Relaxed structures from a DFT study of interstitial H in a stack of amorphous Al2O3 between Mo(110) electrodes with 6.2 more O per nm²

They can include metastable forms and reference structures, such as a clean host or a free molecule. Learned potentials proposed many of the starting structures, and made any amorphous part.

A periodic cell (Al66HMo80O113), relaxed in r2SCAN:
260
Lattice="10.3305 0 0 -0.961 10.8722 0 -0.2995 -0.2662 28.168" pbc="T T T"
Mo 1.627 2.43 0.013
Mo 9.39 2.956 0.027
Mo 6.514 3.811 0.015
Mo 8.812 5.806 0.034
Mo 0.986 7.784 0
Mo 6.901 1.101 0.113
Mo 4.267 1.655 0.101
Mo 1.072 5.254 0.112
Mo 3.437 9.91 0.06
Mo 0.836 10.586 0.092
Mo 3.592 7.221 0.184
Mo -0.441 9.545 2.128
Mo 7.28 10.15 2.131
Mo 2.954 0.692 2.215
Mo 0.304 1.373 2.25
Mo 7.954 1.996 2.215
Mo 2.693 3.414 2.176
Mo 7.702 4.765 2.188
Mo 5.08 5.422 2.249
Mo 2.442 6.119 2.223
Mo -0.213 6.858 2.231
Mo 7.463 7.5 2.174
Mo 4.851 8.147 2.199
Mo 5.329 2.701 2.255
Mo 0.015 4.057 2.255
Mo 2.165 8.852 2.275
Mo 4.632 10.803 2.252
Mo 9.41 0.346 4.414
Mo 1.499 2.38 4.45
Mo 3.898 4.415 4.447
Mo 6.299 6.463 4.414
Mo 1.006 7.834 4.414
Mo 8.678 8.522 4.433
Mo 6.812 1.018 4.468
Mo 4.151 1.691 4.463
Mo 9.173 3.088 4.455
Mo 6.546 3.718 4.461
Mo 1.24 5.127 4.458
Mo 8.922 5.79 4.466
Mo 3.65 7.145 4.458
Mo 6.056 9.187 4.461
Mo 3.436 9.853 4.464
Mo 0.765 10.532 4.452
Mo 5.066 5.395 6.637
Mo 7.486 7.521 6.626
Mo -0.441 9.541 6.61
Mo 2.971 0.646 6.711
Mo 0.29 1.371 6.655
Mo 7.983 2.001 6.714
Mo 5.376 2.661 6.687
Mo 2.69 3.371 6.65
Mo 0.029 4.074 6.701
Mo 7.703 4.77 6.678
Mo 2.44 6.09 6.66
Mo -0.228 6.812 6.71
Mo 4.867 8.1 6.707
Mo 2.22 8.8 6.708
Mo 7.246 10.204 6.74
Mo 4.663 10.784 6.787
Mo 8.825 5.92 8.763
Mo 6.139 6.193 8.805
Mo 0.986 7.933 8.797
Mo 9.65 0.442 8.859
Mo 4.2 1.606 8.858
Mo 1.554 2.336 8.891
Mo 9.207 3.249 8.881
Mo 6.617 3.573 8.922
Mo 3.922 4.241 8.869
Mo 1.329 5.075 8.856
Mo 8.775 8.672 8.881
Mo 6.05 8.792 8.949
Mo 0.891 10.494 8.861
Mo 3.545 9.681 8.967
Mo 3.575 7.074 9.066
Mo 6.839 1.084 9.163
O 7.474 7.391 10.047
O -0.089 2.05 10.095
O -0.306 4.958 10.12
O 7.065 10.334 10.132
O 2.609 1.076 10.178
O 1.73 6.633 10.222
O 4.994 0.334 10.27
O 2.289 3.812 10.269
O 4.58 5.675 10.265
O 4.527 8.476 10.523
O 6.542 4.225 10.947
Al 0.24 6.504 11.368
O 7.241 1.5 11.454
Al 3.676 0.372 11.604
Al 8.148 0.026 11.847
Al 7.587 7.224 11.825
Al 2.636 3.249 11.882
Al 5.275 5.134 11.859
Al 7.331 3.113 12.06
O 8.925 6.175 12.111
O 0.448 8.18 12.069
O 9.872 0.416 12.176
O 3.936 2.065 12.159
O 5.906 6.782 12.304
O 8.037 8.878 12.293
O 1.269 10.449 12.35
Al 4.607 8.15 12.405
Al -0.423 9.757 12.434
O 8.99 3.344 12.618
O 3.646 4.593 12.64
O 3.671 9.924 12.616
O 0.897 5.488 12.695
O 3.065 7.314 12.715
Al 1.998 8.825 12.811
Al -0.198 1.987 13.007
O 1.427 2.744 13.055
O 6.049 3.846 13.296
Al 9.562 4.919 13.372
Al 2.482 5.789 13.407
O 6.561 10.529 13.521
Al 4.674 2.657 13.652
Al 7.766 9.324 14.032
Al 4.769 10.466 14.066
O 5.051 8.595 14.154
O -0.818 9.599 14.248
O 5.634 1.374 14.277
O 8.126 5.408 14.382
H 9.87 1.569 14.529
O 1.736 8.649 14.531
O 0.087 4.163 14.836
O 3.424 2.505 14.905
Al 1.793 3.275 14.85
Al 6.751 4.37 14.914
O 2.279 5.13 15.048
O 7.406 7.969 15.046
O -0.194 6.974 15.429
O 7.97 3.143 15.459
Al 0.164 8.74 15.465
Al 8.397 6.614 15.592
O 3.697 10.509 15.565
O 5.884 5.877 15.661
Al 5.621 7.739 15.658
Al 2.837 9.05 15.856
Al 4.707 1.508 15.971
O 5.559 3.412 16.11
Al 0.786 5.601 16.118
Al 9.619 3.172 16.225
O 1.046 2.462 16.323
O 3.9 7.742 16.35
O 1.371 9.323 16.791
Al 7.116 2.68 16.933
O 6.34 9.136 16.999
O 9.215 9.152 16.993
O 6.192 1.151 17.076
O -0.458 4.741 17.163
Al 5.572 4.976 17.243
O 8.088 6.681 17.318
O 1.709 6.437 17.444
O 3.513 1.398 17.486
O 8.775 2.155 17.585
Al 1.791 1.756 17.719
Al 7.787 8.377 17.681
Al 3.563 6.724 17.767
O 7.104 4.259 17.853
O 3.856 4.848 17.923
Al 5.719 10.529 17.894
Al 0.209 9.618 18.005
O 5.423 6.665 18.117
Al 8.687 5.278 18.492
O 1.18 0.359 18.637
O 4.219 9.934 18.59
Al 4.199 0.515 18.854
O 1.714 2.999 18.993
Al 1.143 6.866 19.079
O 7.577 0.345 19.296
Al 8.493 1.962 19.317
Al 2.98 4.199 19.274
O 2.96 7.609 19.273
O -0.521 6.451 19.475
O 7.57 8.239 19.482
O 0.337 8.655 19.468
Al 6.276 6.886 19.627
O 9.282 3.835 19.719
O 7.478 5.694 19.927
O 2.228 10.375 19.912
O 5.14 1.384 19.98
O 2.046 5.514 20.053
Al 3.425 9.116 20.146
Al 0.445 3.064 20.212
O 9.957 1.454 20.328
O 7.19 2.754 20.304
Al 9.165 7.93 20.395
Al 0.569 10.637 20.451
O 3.827 3.544 20.674
Al 6.503 0.414 20.796
O 4.928 6.655 20.757
Al 7.768 4.32 20.936
Al 5.481 2.825 21.044
Al 3.16 6.567 20.987
O 4.78 9.661 21.163
O -0.873 9.8 21.294
O 2.612 8.113 21.689
Al 9.525 0.495 21.838
O 1.959 0.743 21.829
O 1.121 3.54 21.817
O 6.131 4.405 21.873
O 6.933 10.591 21.943
O 6.047 1.546 22.219
Al 2.905 3.803 22.224
O 9.072 7.533 22.19
O 8.888 4.712 22.295
O 3.456 5.497 22.436
Al 5.331 5.926 22.421
O 8.945 2.113 22.477
Al 5.889 9.212 22.469
O 6.273 7.5 22.68
Al -0.345 3.469 22.844
Al -0.998 9.148 23.14
Al 2.978 0.865 23.205
Al 7.397 1.933 23.229
O 3.654 2.558 23.226
Al 8.929 6.141 23.291
Al 2.21 8.538 23.348
O -0.135 0.113 23.5
O 2.839 10.171 23.673
O 0.511 8.564 23.879
O 5.357 9.231 24.178
O 7.118 3.306 24.308
O 0.04 5.782 24.291
O 5.165 5.909 24.327
O 7.924 8.977 24.339
O 0.154 3.019 24.429
O 7.617 6.137 24.446
O 7.387 0.849 24.614
O 2.515 7.297 24.606
Al 6.6 7.682 24.555
Al 0.476 1.251 24.752
O 2.205 1.291 24.766
O 2.569 4.318 24.866
Al 6.464 4.799 25.049
Al 3.502 5.856 25.028
Al 4.13 10.266 24.956
Al 3.538 2.655 25.159
Al 0.696 7.261 25.212
Al 7.529 10.5 25.238
O 4.848 1.129 25.314
Al 0.83 4.451 25.363
Al 6.305 2.146 25.477
O 5.124 3.566 25.71
O 9.901 0.423 26.007
O 1.19 5.971 26.468
O 6.583 7.732 26.454
O -0.366 8.082 26.465
O 4.127 9.431 26.5
O 7.025 4.983 26.81
O 4.06 5.879 26.753
O 7.294 2.304 26.946
O 0.35 3.479 26.861
O 6.757 10.402 26.906
O 2.971 2.632 26.957
Mo 8.377 7.92 27.884
Mo 5.875 6.357 27.964
Mo 5.675 8.924 27.976
Mo 9.37 0.251 28.077
Mo 3.809 4.235 28.15

A periodic cell (Al66HMo80O113), relaxed in r2SCAN:
260
Lattice="10.3305 0 0 -0.961 10.8722 0 -0.2995 -0.2662 28.168" pbc="T T T"
Mo 1.61 2.47 0.019
Mo 9.374 2.995 0.026
Mo 6.495 3.833 -0.001
Mo 4.073 4.55 0.01
Mo 8.801 5.845 0.036
Mo 6.893 1.138 0.112
Mo 4.254 1.697 0.114
Mo 1.061 5.291 0.106
Mo 3.427 9.968 0.063
Mo 0.825 10.634 0.09
Mo 3.575 7.265 0.184
Mo -0.45 9.594 2.129
Mo 7.268 10.199 2.135
Mo 2.941 0.743 2.22
Mo 7.943 2.048 2.214
Mo 5.32 2.752 2.25
Mo 2.676 3.469 2.183
Mo 7.686 4.82 2.183
Mo 5.066 5.472 2.246
Mo 2.421 6.175 2.226
Mo -0.227 6.91 2.228
Mo 7.45 7.549 2.173
Mo 4.835 8.196 2.196
Mo 5.584 -0.021 2.252
Mo 0.292 1.423 2.251
Mo -0.001 4.111 2.255
Mo 2.152 8.907 2.268
Mo 9.399 0.398 4.415
Mo 1.483 2.44 4.443
Mo 9.158 3.148 4.449
Mo 3.883 4.469 4.438
Mo 6.282 6.515 4.412
Mo 0.983 7.897 4.424
Mo 8.661 8.579 4.435
Mo 6.801 1.071 4.463
Mo 4.138 1.74 4.468
Mo 6.535 3.768 4.46
Mo 1.219 5.193 4.453
Mo 8.906 5.85 4.467
Mo 3.632 7.204 4.451
Mo 6.039 9.239 4.46
Mo 3.42 9.903 4.461
Mo 0.748 10.587 4.456
Mo 2.672 3.441 6.628
Mo 5.044 5.448 6.615
Mo 7.462 7.582 6.623
Mo -0.468 9.619 6.647
Mo 2.968 0.728 6.68
Mo 0.278 1.447 6.651
Mo 7.978 2.047 6.708
Mo 5.368 2.709 6.689
Mo 0.006 4.143 6.697
Mo 7.69 4.823 6.683
Mo 2.411 6.157 6.652
Mo -0.257 6.886 6.716
Mo 4.845 8.146 6.705
Mo 2.196 8.856 6.709
Mo 7.219 10.261 6.736
Mo 5.613 -0.047 6.787
Mo 4.167 1.649 8.839
Mo 3.9 4.286 8.849
Mo 8.771 5.994 8.752
Mo 6.098 6.218 8.782
Mo 0.963 8.014 8.817
Mo 9.665 0.575 8.877
Mo 1.554 2.426 8.888
Mo 9.193 3.347 8.906
Mo 6.627 3.581 8.937
Mo 1.326 5.176 8.851
Mo 8.679 8.851 8.918
Mo 3.514 9.716 8.95
Mo 0.921 10.595 8.881
Mo 6.027 8.804 8.955
Mo 6.902 1.112 9.14
Mo 3.548 7.114 9.082
O 7.459 7.348 10.045
O -0.343 5.022 10.122
O 7.262 10.232 10.107
O 5.074 0.376 10.199
O 2.286 3.911 10.24
O 2.64 1.391 10.345
O -0.07 2.192 10.281
O 4.584 5.677 10.252
O 1.677 6.701 10.262
O 4.452 8.472 10.537
O 6.485 4.077 10.976
Al 0.123 6.461 11.335
Al -0.007 9.859 11.282
O 7.39 1.338 11.475
Al 2.772 2.899 11.627
Al 4.072 0.257 11.686
Al 5.24 5.049 11.832
Al 7.471 7.157 11.819
Al 7.294 10.681 11.934
Al -0.08 2.063 12.05
O 0.254 8.186 12.023
O 10.074 0.245 12.138
Al 7.296 2.966 12.084
O 8.829 6.132 12.144
O 1.617 10.236 12.102
O 4.141 1.941 12.239
O 5.812 6.685 12.332
O 7.528 8.819 12.374
Al 4.652 8.186 12.461
O 8.997 3.263 12.552
O 3.649 4.442 12.586
O 0.835 5.519 12.697
O 4.127 9.995 12.651
O 1.439 2.616 12.838
O 3.056 7.327 12.842
Al 1.768 8.613 12.85
O 6.082 3.794 13.329
Al 2.486 5.651 13.312
Al 9.533 4.838 13.351
Al 4.671 2.682 13.728
O 6.741 10.724 13.736
H -0.778 10.268 13.882
Al 7.459 9.159 14.129
O 5.376 8.616 14.232
Al 4.959 10.543 14.165
O 5.653 1.417 14.397
O 8.164 5.315 14.447
O 9.249 9.598 14.514
O 1.6 8.769 14.559
Al 1.72 3.143 14.708
O 0.067 3.999 14.761
O 3.358 2.432 14.897
Al 6.766 4.297 14.93
O 2.249 5.019 14.97
O 7.488 7.854 15.279
O 7.97 3.016 15.451
O -0.148 6.922 15.462
Al 0.093 8.708 15.604
O 3.736 10.458 15.565
O 5.873 5.791 15.662
Al 8.475 6.476 15.683
Al 5.654 7.648 15.778
Al 2.813 9.042 15.853
Al 4.681 1.463 15.999
O 5.538 3.354 16.131
Al 0.843 5.531 16.088
O 0.945 2.255 16.199
Al 9.598 3.117 16.229
O 3.87 7.696 16.296
Al 7.105 2.597 16.939
O 1.405 9.258 16.874
O 6.155 1.102 17.134
O -0.446 4.68 17.11
O 6.338 9.107 17.069
O 9.281 9.071 17.101
Al 5.569 4.91 17.235
O 1.729 6.344 17.437
O 8.13 6.59 17.394
O 3.466 1.349 17.479
O 8.769 2.097 17.602
Al 1.728 1.692 17.66
Al 7.806 8.311 17.668
O 7.114 4.196 17.828
Al 3.561 6.694 17.753
O 3.879 4.817 17.935
Al 5.695 10.486 17.954
O 5.439 6.658 18.057
Al 0.28 9.539 18.132
Al 8.679 5.181 18.503
O 1.137 0.327 18.635
O 4.171 9.902 18.618
Al 4.147 0.479 18.865
O 1.677 2.976 18.921
Al 1.128 6.768 19.072
O 7.568 0.317 19.334
Al 8.492 1.931 19.341
Al 2.974 4.146 19.254
O 2.962 7.566 19.263
O -0.508 6.26 19.503
O 7.592 8.167 19.48
O 0.329 8.447 19.481
Al 6.276 6.845 19.601
O 9.25 3.742 19.703
O 7.453 5.629 19.918
O 2.119 10.333 19.893
O 5.092 1.338 19.999
O 2.056 5.461 20.039
Al 0.453 3.067 20.201
Al 3.358 9.091 20.169
O 7.153 2.713 20.306
O -0.311 1.424 20.358
Al 9.171 7.753 20.358
Al 1.47 -0.018 20.5
O 3.793 3.497 20.666
O 4.936 6.614 20.732
Al 6.472 0.392 20.814
Al 7.719 4.277 20.96
Al 3.165 6.541 20.959
Al 5.44 2.788 21.058
O 4.74 9.645 21.171
O -0.809 9.868 21.317
O 2.616 8.087 21.678
O 2.052 0.898 21.837
O 1.096 3.562 21.805
Al 9.486 0.488 21.865
O 6.097 4.369 21.876
O 6.915 10.563 21.945
O 6.02 1.517 22.233
Al 2.887 3.795 22.223
O 9.066 7.527 22.163
O 8.862 4.711 22.286
O 8.901 2.123 22.449
O 3.444 5.486 22.408
Al 5.309 5.904 22.426
Al 5.863 9.19 22.466
O 6.246 7.483 22.682
Al -0.367 3.467 22.836
Al -0.984 9.161 23.104
Al 3.038 0.907 23.241
Al 7.367 1.943 23.237
O 3.687 2.611 23.256
Al 8.912 6.144 23.285
Al 2.208 8.537 23.333
O -0.134 0.143 23.506
O 2.837 10.17 23.666
O 0.507 8.568 23.857
O 5.354 9.23 24.178
O 7.091 3.316 24.306
O 0.025 5.793 24.279
O 5.137 5.876 24.32
O 7.932 8.991 24.312
O 0.145 3.026 24.417
O 7.6 6.147 24.441
O 7.404 0.862 24.617
O 2.507 7.306 24.597
Al 6.608 7.705 24.557
Al 0.492 1.267 24.761
O 2.22 1.32 24.777
O 2.558 4.337 24.877
Al 3.487 5.872 25.047
Al 4.127 10.264 24.957
Al 6.449 4.809 25.063
Al 3.539 2.693 25.183
Al 0.681 7.278 25.205
Al 7.55 10.512 25.236
O 4.853 1.137 25.276
Al 0.816 4.469 25.359
Al 6.304 2.147 25.49
O 5.132 3.571 25.761
O 9.924 0.425 26.012
O 6.579 7.762 26.446
O 1.176 5.993 26.455
O -0.381 8.103 26.452
O 4.118 9.44 26.502
O 7.018 5.018 26.812
O 4.054 5.913 26.76
O 7.304 2.333 26.942
O 0.331 3.509 26.855
O 6.759 10.43 26.9
O 2.962 2.666 26.967
Mo 8.365 7.96 27.882
Mo 5.866 6.392 27.968
Mo 5.67 8.957 27.975
Mo 9.359 0.289 28.082
Mo 0.672 7.56 28.164

A periodic cell (Al66HMo80O113), relaxed in r2SCAN:
260
Lattice="10.3305 0 0 -0.961 10.8722 0 -0.2995 -0.2662 28.168" pbc="T T T"
Mo 1.607 2.451 0.014
Mo 9.372 2.98 0.025
Mo 6.495 3.821 0
Mo 8.803 5.828 0.038
Mo 0.97 7.807 0
Mo 6.891 1.121 0.111
Mo 4.253 1.678 0.102
Mo 1.054 5.271 0.107
Mo 3.423 9.945 0.06
Mo 0.82 10.613 0.083
Mo 3.576 7.247 0.177
Mo -0.454 9.576 2.126
Mo 7.265 10.18 2.132
Mo 2.939 0.723 2.212
Mo 0.289 1.403 2.247
Mo 7.94 2.028 2.211
Mo 5.317 2.731 2.247
Mo 2.677 3.447 2.174
Mo 7.684 4.799 2.184
Mo 5.065 5.451 2.24
Mo 2.422 6.152 2.22
Mo -0.231 6.89 2.225
Mo 7.448 7.531 2.171
Mo 4.834 8.175 2.193
Mo 4.62 10.832 2.247
Mo -0.003 4.088 2.253
Mo 2.148 8.886 2.262
Mo 9.395 0.379 4.413
Mo 1.48 2.42 4.438
Mo 9.154 3.127 4.447
Mo 3.886 4.449 4.432
Mo 1.219 5.168 4.444
Mo 6.282 6.493 4.413
Mo 3.635 7.179 4.441
Mo 0.982 7.875 4.415
Mo 8.657 8.561 4.43
Mo 0.746 10.569 4.447
Mo 6.8 1.05 4.463
Mo 4.137 1.722 4.457
Mo 6.534 3.747 4.458
Mo 8.904 5.828 4.461
Mo 6.037 9.219 4.458
Mo 3.418 9.884 4.455
Mo 0.268 1.427 6.646
Mo 2.67 3.42 6.624
Mo 5.046 5.426 6.618
Mo 2.417 6.127 6.635
Mo 7.46 7.557 6.619
Mo -0.472 9.602 6.635
Mo 2.963 0.712 6.666
Mo 7.979 2.021 6.718
Mo 5.367 2.692 6.682
Mo 0.003 4.115 6.69
Mo 7.693 4.798 6.684
Mo -0.263 6.858 6.698
Mo 4.848 8.126 6.701
Mo 2.208 8.832 6.674
Mo 7.223 10.235 6.741
Mo 4.655 10.806 6.785
Mo 8.768 5.968 8.743
Mo 4.165 1.637 8.825
Mo 3.907 4.276 8.843
Mo 1.323 5.145 8.83
Mo 6.118 6.21 8.79
Mo 0.985 7.967 8.759
Mo 0.929 10.595 8.819
Mo 9.673 0.55 8.911
Mo 1.539 2.401 8.896
Mo 9.187 3.31 8.913
Mo 6.619 3.577 8.936
Mo 8.689 8.834 8.927
Mo 3.508 9.699 8.931
Mo 6.041 8.797 8.954
Mo 6.912 1.077 9.139
Mo 3.56 7.098 9.064
O -0.342 4.992 10.112
O 7.456 7.363 10.053
O 7.193 10.296 10.133
O 5.072 0.363 10.169
O 2.295 3.893 10.227
O 4.583 5.676 10.242
O 1.687 6.659 10.217
O 2.659 1.378 10.324
O -0.083 2.157 10.322
O 4.428 8.465 10.491
O 6.455 4.079 10.97
Al 0.234 9.527 11.027
Al 0.14 6.386 11.325
O 7.32 1.37 11.519
Al 2.781 2.913 11.642
Al 4.087 0.25 11.672
Al 5.235 5.075 11.839
Al 7.489 7.208 11.845
O 0.33 8.062 12.03
O 1.664 10.136 12.018
Al 7.179 10.708 11.986
Al -0.098 2.193 12.095
Al 7.264 3 12.108
O 8.832 6.149 12.137
O 4.133 1.93 12.241
O 5.823 6.714 12.315
O 9.908 0.445 12.389
O 7.586 8.877 12.372
O 8.956 3.344 12.546
Al 4.63 8.178 12.496
O 3.647 4.444 12.57
O 4.181 10.023 12.601
O 0.835 5.458 12.685
O 1.45 2.65 12.847
O 3.05 7.275 12.77
Al 1.794 8.566 12.877
H -0.067 -0.017 13.224
O 6.069 3.817 13.345
Al 2.478 5.636 13.311
Al 9.516 4.877 13.383
Al 4.68 2.664 13.736
O 6.709 10.648 13.808
Al 7.789 9.28 14.13
O 5.105 8.562 14.246
Al 4.936 10.489 14.196
O 5.654 1.398 14.4
O -0.884 9.718 14.403
O 8.152 5.358 14.46
O 1.698 8.691 14.571
Al 1.722 3.17 14.742
O 0.053 3.999 14.759
O 3.363 2.453 14.904
Al 6.761 4.332 14.951
O 2.231 5.046 14.982
O 7.438 7.914 15.148
O -0.159 6.974 15.449
O 7.973 3.052 15.458
Al 0.114 8.795 15.512
Al 8.448 6.576 15.647
O 3.727 10.48 15.607
O 5.878 5.829 15.686
Al 5.638 7.688 15.719
Al 2.845 9.031 15.879
Al 4.689 1.468 16.011
O 5.546 3.38 16.139
Al 0.835 5.598 16.108
O 0.958 2.296 16.231
Al 9.604 3.154 16.244
O 3.89 7.71 16.378
O 1.389 9.319 16.834
Al 7.109 2.626 16.944
O 6.166 1.125 17.146
O -0.432 4.719 17.124
O 6.336 9.104 17.06
O 9.238 9.111 17.08
Al 5.577 4.941 17.259
O 8.112 6.639 17.366
O 3.481 1.372 17.497
O 1.73 6.39 17.458
O 8.774 2.126 17.606
Al 1.744 1.705 17.678
Al 7.795 8.343 17.706
O 7.126 4.224 17.839
Al 3.575 6.698 17.793
O 3.868 4.821 17.941
Al 5.706 10.495 17.94
O 5.436 6.639 18.126
Al 0.245 9.568 18.073
Al 8.688 5.235 18.5
O 4.196 9.91 18.626
O 1.164 0.332 18.66
Al 4.174 0.493 18.869
O 1.682 2.984 18.94
Al 1.138 6.818 19.089
O 7.575 0.321 19.331
Al 8.489 1.94 19.337
Al 2.969 4.16 19.265
O 2.965 7.577 19.296
O -0.515 6.359 19.499
O 7.583 8.2 19.511
O 0.351 8.547 19.487
Al 6.281 6.861 19.642
O 9.267 3.791 19.713
O 7.468 5.653 19.931
O 2.186 10.354 19.93
O 5.117 1.357 20
O 2.05 5.477 20.057
Al 0.446 3.058 20.201
Al 3.395 9.098 20.174
O -0.353 1.437 20.349
O 7.174 2.729 20.316
Al 9.183 7.857 20.391
Al 1.509 -0.135 20.487
O 3.806 3.51 20.674
Al 6.484 0.396 20.814
O 4.933 6.632 20.769
Al 7.749 4.294 20.952
Al 3.161 6.547 20.985
Al 5.461 2.802 21.054
O 4.761 9.647 21.185
O -0.84 9.822 21.307
O 2.617 8.094 21.701
O 1.109 3.54 21.808
Al 9.503 0.486 21.853
O 1.991 0.818 21.85
O 6.115 4.381 21.882
O 6.925 10.571 21.957
O 6.03 1.527 22.235
Al 2.894 3.792 22.223
O 9.077 7.528 22.191
O 8.877 4.706 22.299
O 3.448 5.482 22.437
Al 5.322 5.908 22.433
O 8.922 2.111 22.475
Al 5.881 9.194 22.476
O 6.269 7.486 22.693
Al -0.353 3.459 22.837
Al -0.989 9.151 23.132
Al 3.004 0.883 23.232
Al 7.379 1.936 23.237
O 3.665 2.582 23.251
Al 8.923 6.138 23.294
Al 2.212 8.538 23.352
O -0.136 0.122 23.506
O 2.842 10.172 23.677
O 0.513 8.572 23.881
O 5.36 9.226 24.188
O 7.098 3.308 24.313
O 0.035 5.79 24.294
O 5.155 5.888 24.331
O 7.931 8.98 24.336
O 0.153 3.022 24.422
O 7.614 6.138 24.454
O 7.385 0.852 24.621
O 2.511 7.302 24.613
Al 6.609 7.69 24.562
Al 0.481 1.257 24.756
O 2.21 1.3 24.781
O 2.563 4.327 24.884
Al 3.495 5.862 25.034
Al 4.135 10.267 24.96
Al 6.46 4.803 25.062
Al 3.533 2.672 25.177
Al 0.689 7.273 25.215
Al 7.534 10.504 25.237
O 4.845 1.133 25.31
Al 0.821 4.461 25.361
Al 6.301 2.145 25.487
O 5.127 3.569 25.754
O 9.905 0.428 26.01
O 1.179 5.987 26.472
O 6.579 7.746 26.455
O -0.38 8.096 26.462
O 4.12 9.436 26.504
O 7.021 5.004 26.816
O 4.053 5.899 26.757
O 7.298 2.319 26.944
O 0.331 3.497 26.856
O 6.752 10.416 26.904
O 2.957 2.651 26.964
Mo 8.365 7.948 27.885
Mo 5.866 6.377 27.968
Mo 5.667 8.941 27.976
Mo 9.357 0.273 28.078
Mo 3.785 4.263 28.16
